Relaxed structures from a DFT study of B substituting for Si at the coincidence interface of C54 TiSi2(001) with Ta-terminated WC-type TaN(0001)

They can include metastable forms and reference structures, such as a clean host or a free molecule. Learned potentials proposed many of the starting structures, and made any amorphous part.

A slab (BN57Si83Ta76Ti42), relaxed in r2SCAN with the first 59 atoms held:
259
Lattice="11.873 4.1324 0 2.3153 12.3972 0 0 0 34.83" pbc="T T F"
N 11.844 4.145 13.745
N 8.96 4.377 13.738
N 6.085 4.59 13.733
N 10.556 6.762 13.746
N 7.686 6.989 13.722
N 4.837 7.207 13.717
N 1.982 7.398 13.747
N 12.201 9.172 13.735
N 6.466 9.595 13.705
N 3.54 9.807 13.711
N 9.671 14.342 13.713
N 4.454 2.196 13.775
N 1.575 2.393 13.783
N 3.201 4.788 13.755
N 9.325 9.377 13.777
N 10.945 11.767 13.788
N 8.063 11.978 13.762
N 5.159 12.203 13.761
N 12.563 14.166 13.763
Ta 7.452 3.585 15.12
Ta 4.952 8.907 15.101
Ta 4.6 3.892 15.247
Ta 1.677 4.059 15.21
Ta 11.893 5.793 15.221
Ta 8.993 6.063 15.205
Ta 6.201 6.26 15.228
Ta 3.402 6.442 15.21
Ta 10.73 8.451 15.205
Ta 7.803 8.623 15.22
Ta 2.095 9.028 15.248
Ta 12.369 10.837 15.216
Ta 6.556 11.261 15.179
Ta 3.634 11.432 15.209
Ta 11.091 13.462 15.218
Ta 8.157 13.649 15.183
Ta 2.965 1.464 15.34
Ta 9.436 11.041 15.331
Ta 12.641 15.888 15.252
Si 10.111 5.504 17.448
Si 2.297 7.098 17.423
Si 11.968 9.564 17.449
Si 7.32 9.838 17.435
Si 5.025 10.939 17.399
Si 9.688 13.972 17.405
Si 5.088 2.686 17.46
Si 5.08 5.472 17.479
Si 7.348 7.04 17.46
Si 12.4 7.008 17.458
Ti 7.539 4.386 17.619
Ti 4.884 8.118 17.614
Si 2.646 9.87 17.597
Si 12.076 15.005 17.581
Ti 2.792 4.176 17.679
Ti 9.619 8.371 17.657
Ti 11.904 12.332 17.666
Ti 2.766 12.532 17.655
Ti 7.364 12.45 17.655
Si 2.771 1.491 17.88
Si 9.625 11.016 17.877
Ta 2.973 1.469 6.51
Ta 7.47 3.642 6.503
Ta 4.588 3.86 6.507
Ta 1.707 4.078 6.51
Ta 11.966 5.819 6.509
Ta 9.086 6.036 6.504
Ta 6.204 6.253 6.501
Ta 3.323 6.47 6.504
Ta 10.701 8.429 6.508
Ta 7.821 8.647 6.503
Ta 4.939 8.864 6.5
Ta 2.058 9.081 6.504
Ta 12.316 10.82 6.508
Ta 9.436 11.039 6.509
Ta 6.555 11.258 6.506
Ta 3.674 11.475 6.505
Ta 11.05 13.43 6.507
Ta 8.169 13.648 6.508
Ta 12.666 15.823 6.506
N 4.471 2.192 7.983
N 1.591 2.411 7.985
N 11.849 4.152 7.981
N 8.969 4.368 7.977
N 6.086 4.585 7.976
N 3.206 4.802 7.981
N 10.585 6.762 7.981
N 7.704 6.979 7.975
N 4.822 7.195 7.974
N 1.941 7.413 7.979
N 12.2 9.153 7.983
N 9.32 9.373 7.981
N 6.439 9.59 7.975
N 3.556 9.807 7.976
N 10.934 11.763 7.983
N 8.055 11.981 7.982
N 5.172 12.2 7.981
N 12.549 14.155 7.979
N 9.668 14.371 7.98
Ta 2.971 1.469 9.411
Ta 7.468 3.642 9.397
Ta 4.586 3.859 9.404
Ta 1.707 4.077 9.408
Ta 11.964 5.819 9.407
Ta 9.084 6.036 9.399
Ta 6.204 6.253 9.395
Ta 3.322 6.469 9.399
Ta 10.7 8.429 9.405
Ta 7.821 8.647 9.398
Ta 4.939 8.864 9.392
Ta 2.058 9.08 9.4
Ta 12.316 10.82 9.406
Ta 9.436 11.039 9.409
Ta 6.554 11.258 9.401
Ta 3.672 11.475 9.401
Ta 11.05 13.429 9.404
Ta 8.168 13.647 9.404
Ta 12.665 15.823 9.402
N 4.823 7.195 10.845
N 6.442 9.592 10.847
N 3.555 9.808 10.849
N 4.466 2.191 10.867
N 1.59 2.409 10.869
N 11.846 4.152 10.86
N 8.968 4.368 10.852
N 6.084 4.584 10.852
N 3.205 4.799 10.859
N 10.582 6.762 10.859
N 7.703 6.98 10.851
N 1.944 7.412 10.858
N 12.2 9.154 10.862
N 9.322 9.376 10.861
N 10.935 11.761 10.864
N 8.057 11.98 10.861
N 5.171 12.204 10.863
N 12.551 14.155 10.859
N 9.668 14.368 10.854
Ta 2.965 1.468 12.334
Ta 7.467 3.639 12.291
Ta 4.583 3.855 12.313
Ta 1.704 4.075 12.317
Ta 11.957 5.819 12.316
Ta 9.082 6.037 12.303
Ta 6.2 6.252 12.294
Ta 3.327 6.464 12.304
Ta 10.699 8.433 12.312
Ta 7.825 8.654 12.299
Ta 4.942 8.866 12.281
Ta 2.059 9.081 12.308
Ta 12.321 10.821 12.314
Ta 9.443 11.039 12.332
Ta 6.557 11.261 12.303
Ta 3.67 11.477 12.304
Ta 11.054 13.424 12.311
Ta 8.168 13.643 12.307
Ta 12.662 15.821 12.311
Ti 3.795 6.255 19.619
Ti 8.613 6.259 19.612
Si 8.679 3.506 19.701
Si 10.97 4.837 19.716
Si 1.409 4.881 19.696
Si 6.186 4.85 19.68
Si 11.001 7.627 19.675
Si 6.234 7.666 19.69
Si 3.724 8.992 19.709
Ti 6.154 10.378 19.696
Si 13.296 11.804 19.726
Ti 8.56 14.517 19.711
Ti 1.46 2.144 19.802
Si 3.912 3.476 19.778
Si 8.485 9.03 19.777
Ti 10.945 10.356 19.804
Si 3.855 11.774 19.794
Si 8.532 11.786 19.836
Si 6.188 13.098 19.833
Si 10.86 13.114 19.808
Ti 13.296 14.515 19.777
Si 6.266 3.531 21.845
Si 3.789 4.883 21.834
Si 8.55 4.88 21.81
Ti 6.192 6.257 21.826
Si 3.848 7.628 21.834
Si 8.611 7.631 21.83
Si 1.453 0.72 21.895
Ti 3.856 2.122 21.911
Si 1.5 3.55 21.893
Ti 1.427 6.258 21.871
Ti 10.968 6.253 21.854
Si 6.124 8.975 21.855
Si 10.895 8.956 21.903
Ti 3.794 10.361 21.894
Ti 8.553 10.371 21.934
Si 6.206 11.736 21.909
Si 10.954 11.774 21.913
Si 13.264 13.122 21.892
Si 8.519 13.152 21.912
Ti 10.929 14.539 21.881
Si 13.332 15.909 21.877
Si 7.418 5.587 23.934
Si 0.292 1.44 24.008
Si 2.615 2.804 23.996
Si 7.358 2.791 23.964
Ti 5.022 4.193 23.973
Ti 9.762 4.167 23.958
Si 2.679 5.583 23.975
Si 4.98 6.938 23.993
Si 9.758 6.955 23.998
Ti 2.632 8.317 23.994
Ti 7.39 8.325 23.979
Ti 12.139 8.33 24.02
Si 5.034 9.7 24.019
Si 2.566 11.071 24.01
Si 7.326 11.059 24.037
Si 12.09 11.056 24.043
Ti 4.976 12.448 24.009
Ti 9.73 12.442 24.024
Si 7.375 13.828 24.035
Si 12.135 13.826 24.031
Si 9.803 9.685 24.057
Si 9.697 5.534 25.999
Si 2.637 1.46 26.13
Si 4.971 2.821 26.134
Ti 2.661 4.206 26.131
Ti 7.403 4.194 26.07
Si 5.097 5.551 26.118
Si 2.671 6.929 26.102
Si 7.415 6.919 26.087
Si 12.222 6.964 26.085
Si 2.587 9.716 26.125
Si 4.922 11.082 26.134
Si 9.699 13.875 26.117
Ti 5.028 8.32 26.218
Ti 9.814 8.283 26.237
Si 7.425 9.674 26.151
Si 12.189 9.677 26.219
Si 9.734 11.067 26.164
Ti 7.318 12.446 26.21
Ti 12.108 12.446 26.226
Ti 2.534 12.467 26.185
Si 12.015 15.203 26.164
B 10.977 6.091 27.423
Ti 8.713 6.232 28.2
Ti 3.951 6.282 28.217
Si 1.667 7.429 28.247
Si 6.46 7.531 28.23
Ti 6.16 10.399 28.205
Si 10.699 13.254 28.249
Ti 1.367 2.152 28.262
Si 3.9 3.566 28.256
Si 8.469 3.56 28.316
Si 1.419 4.846 28.347
Si 6.291 4.824 28.273
Si 3.602 9.091 28.255
Si 8.48 9.069 28.294
Ti 11.003 10.489 28.269
Si 8.678 11.714 28.268
Si 3.883 11.79 28.293
Si 5.967 13.267 28.273
Ti 8.448 14.501 28.272
Ti 13.187 14.45 28.251
Si 11.271 4.572 28.74

A slab (BN57Si83Ta76Ti42), relaxed in r2SCAN with the first 59 atoms held:
259
Lattice="11.873 4.1324 0 2.3153 12.3972 0 0 0 34.83" pbc="T T F"
N 11.844 4.145 13.745
N 8.96 4.377 13.738
N 6.085 4.59 13.733
N 10.556 6.762 13.746
N 7.686 6.989 13.722
N 4.837 7.207 13.717
N 1.982 7.398 13.747
N 12.201 9.172 13.735
N 6.466 9.595 13.705
N 3.54 9.807 13.711
N 9.671 14.342 13.713
N 4.454 2.196 13.775
N 1.575 2.393 13.783
N 3.201 4.788 13.755
N 9.325 9.377 13.777
N 10.945 11.767 13.788
N 8.063 11.978 13.762
N 5.159 12.203 13.761
N 12.563 14.166 13.763
Ta 7.452 3.585 15.12
Ta 4.952 8.907 15.101
Ta 4.6 3.892 15.247
Ta 1.677 4.059 15.21
Ta 11.893 5.793 15.221
Ta 8.993 6.063 15.205
Ta 6.201 6.26 15.228
Ta 3.402 6.442 15.21
Ta 10.73 8.451 15.205
Ta 7.803 8.623 15.22
Ta 2.095 9.028 15.248
Ta 12.369 10.837 15.216
Ta 6.556 11.261 15.179
Ta 3.634 11.432 15.209
Ta 11.091 13.462 15.218
Ta 8.157 13.649 15.183
Ta 2.965 1.464 15.34
Ta 9.436 11.041 15.331
Ta 12.641 15.888 15.252
Si 10.111 5.504 17.448
Si 2.297 7.098 17.423
Si 11.968 9.564 17.449
Si 7.32 9.838 17.435
Si 5.025 10.939 17.399
Si 9.688 13.972 17.405
Si 5.088 2.686 17.46
Si 5.08 5.472 17.479
Si 7.348 7.04 17.46
Si 12.4 7.008 17.458
Ti 7.539 4.386 17.619
Ti 4.884 8.118 17.614
Si 2.646 9.87 17.597
Si 12.076 15.005 17.581
Ti 2.792 4.176 17.679
Ti 9.619 8.371 17.657
Ti 11.904 12.332 17.666
Ti 2.766 12.532 17.655
Ti 7.364 12.45 17.655
Si 2.771 1.491 17.88
Si 9.625 11.016 17.877
Ta 2.973 1.469 6.51
Ta 7.47 3.642 6.503
Ta 4.588 3.86 6.507
Ta 1.707 4.078 6.51
Ta 11.966 5.819 6.509
Ta 9.086 6.036 6.504
Ta 6.204 6.253 6.501
Ta 3.323 6.47 6.504
Ta 10.701 8.429 6.508
Ta 7.821 8.647 6.503
Ta 4.939 8.864 6.5
Ta 2.058 9.081 6.504
Ta 12.316 10.82 6.508
Ta 9.436 11.039 6.509
Ta 6.555 11.258 6.506
Ta 3.674 11.475 6.506
Ta 11.05 13.43 6.507
Ta 8.169 13.648 6.508
Ta 12.666 15.823 6.506
N 4.471 2.192 7.983
N 1.591 2.411 7.985
N 11.849 4.152 7.981
N 8.969 4.368 7.977
N 6.086 4.585 7.976
N 3.206 4.802 7.981
N 10.585 6.762 7.981
N 7.704 6.979 7.975
N 4.822 7.195 7.974
N 1.941 7.413 7.979
N 12.2 9.153 7.983
N 9.32 9.373 7.981
N 6.439 9.59 7.975
N 3.556 9.807 7.976
N 10.934 11.763 7.983
N 8.055 11.981 7.982
N 5.172 12.2 7.981
N 12.549 14.155 7.979
N 9.668 14.371 7.98
Ta 2.971 1.469 9.411
Ta 7.468 3.642 9.397
Ta 4.586 3.859 9.404
Ta 1.707 4.077 9.408
Ta 11.964 5.819 9.407
Ta 9.084 6.036 9.399
Ta 6.204 6.253 9.395
Ta 3.322 6.469 9.399
Ta 10.7 8.429 9.405
Ta 7.821 8.647 9.398
Ta 4.939 8.864 9.392
Ta 2.058 9.08 9.4
Ta 12.316 10.82 9.406
Ta 9.436 11.039 9.409
Ta 6.554 11.258 9.401
Ta 3.672 11.475 9.402
Ta 11.05 13.429 9.404
Ta 8.168 13.647 9.404
Ta 12.665 15.823 9.402
N 4.823 7.195 10.845
N 6.442 9.592 10.847
N 3.555 9.808 10.849
N 4.466 2.191 10.867
N 1.59 2.409 10.869
N 11.846 4.152 10.86
N 8.968 4.368 10.852
N 6.084 4.584 10.852
N 3.205 4.799 10.859
N 10.582 6.762 10.859
N 7.703 6.98 10.851
N 1.944 7.412 10.858
N 12.2 9.154 10.862
N 9.322 9.376 10.861
N 10.935 11.761 10.864
N 8.057 11.98 10.861
N 5.171 12.204 10.863
N 12.551 14.155 10.859
N 9.668 14.368 10.854
Ta 2.965 1.468 12.335
Ta 7.467 3.639 12.291
Ta 4.583 3.855 12.313
Ta 1.704 4.075 12.317
Ta 11.957 5.819 12.316
Ta 9.082 6.037 12.303
Ta 6.2 6.252 12.294
Ta 3.327 6.464 12.304
Ta 10.699 8.433 12.312
Ta 7.825 8.654 12.299
Ta 4.942 8.866 12.281
Ta 2.059 9.081 12.308
Ta 12.321 10.821 12.314
Ta 9.443 11.039 12.332
Ta 6.557 11.261 12.303
Ta 3.67 11.477 12.304
Ta 11.054 13.424 12.311
Ta 8.168 13.643 12.307
Ta 12.662 15.821 12.311
Ti 3.794 6.25 19.61
Ti 8.614 6.256 19.618
Si 8.685 3.512 19.709
Si 6.184 4.848 19.688
Si 10.97 4.844 19.721
Si 1.406 4.875 19.693
Si 11.001 7.626 19.681
Si 6.232 7.656 19.695
Si 3.726 8.992 19.703
Ti 6.155 10.378 19.703
Si 13.293 11.804 19.718
Ti 8.563 14.521 19.711
Ti 1.463 2.144 19.807
Si 3.92 3.469 19.771
Si 8.489 9.027 19.774
Ti 10.944 10.357 19.801
Si 3.853 11.779 19.798
Si 8.531 11.792 19.831
Si 6.191 13.101 19.833
Si 10.86 13.127 19.805
Ti 13.298 14.522 19.771
Si 3.805 4.873 21.813
Si 8.549 4.881 21.837
Ti 6.202 6.247 21.847
Si 3.853 7.617 21.815
Si 8.61 7.628 21.842
Si 1.456 0.719 21.906
Ti 3.851 2.128 21.913
Si 1.502 3.545 21.903
Si 6.275 3.529 21.859
Ti 1.428 6.256 21.854
Ti 10.971 6.254 21.868
Si 6.128 8.968 21.86
Si 10.894 8.96 21.901
Ti 3.793 10.355 21.882
Ti 8.546 10.371 21.916
Si 6.195 11.744 21.909
Si 10.945 11.78 21.898
Si 13.258 13.13 21.867
Si 8.514 13.152 21.905
Ti 10.917 14.544 21.896
Si 13.307 15.919 21.874
Si 2.675 5.527 23.936
Ti 2.628 8.318 23.938
Si 0.311 1.441 24.005
Si 2.609 2.795 24.03
Si 7.373 2.816 24.027
Ti 5.015 4.199 23.976
Ti 9.776 4.189 23.997
Si 7.427 5.574 24.002
Si 4.966 6.946 23.984
Si 9.722 6.935 23.999
Ti 7.377 8.313 23.99
Ti 12.132 8.317 24.025
Si 5.035 9.686 24.021
Si 9.793 9.706 24.033
Si 2.555 11.088 23.97
Si 7.328 11.05 24.016
Si 12.091 11.063 24.005
Ti 4.979 12.437 24.039
Ti 9.737 12.449 24.016
Si 7.387 13.847 24.006
Si 12.146 13.818 24.008
Si 2.527 6.83 25.985
Si 5.031 2.807 26.116
Si 5.002 5.591 26.09
Si 9.819 5.57 26.134
Si 12.15 6.913 26.139
Si 7.31 6.967 26.143
Si 7.356 9.714 26.138
Si 12.1 9.724 26.149
Si 2.713 9.787 26.067
Ti 7.376 12.461 26.133
Si 9.784 13.83 26.134
Si 12.137 15.169 26.116
Si 2.732 1.448 26.162
Ti 2.626 4.206 26.188
Ti 7.415 4.198 26.231
Ti 4.887 8.31 26.217
Ti 9.751 8.307 26.198
Si 4.947 11.034 26.209
Si 9.686 11.077 26.169
Ti 12.17 12.429 26.192
Ti 2.628 12.455 26.171
B 2.468 8.248 27.442
Si 3.972 3.418 28.247
Si 5.961 5.003 28.242
Ti 8.54 6.214 28.208
Ti 3.721 6.334 28.167
Si 8.373 8.992 28.234
Ti 13.4 14.447 28.226
Ti 8.609 14.579 28.231
Ti 1.53 2.14 28.264
Si 8.859 3.398 28.275
Si 10.885 4.934 28.278
Si 1.3 5.039 28.278
Si 6.252 7.603 28.284
Si 11.146 7.565 28.263
Ti 10.83 10.331 28.291
Ti 6.206 10.43 28.312
Si 3.9 11.754 28.337
Si 8.543 11.836 28.309
Si 6.179 13.123 28.291
Si 10.87 13.16 28.279
Si 12.897 11.859 28.773
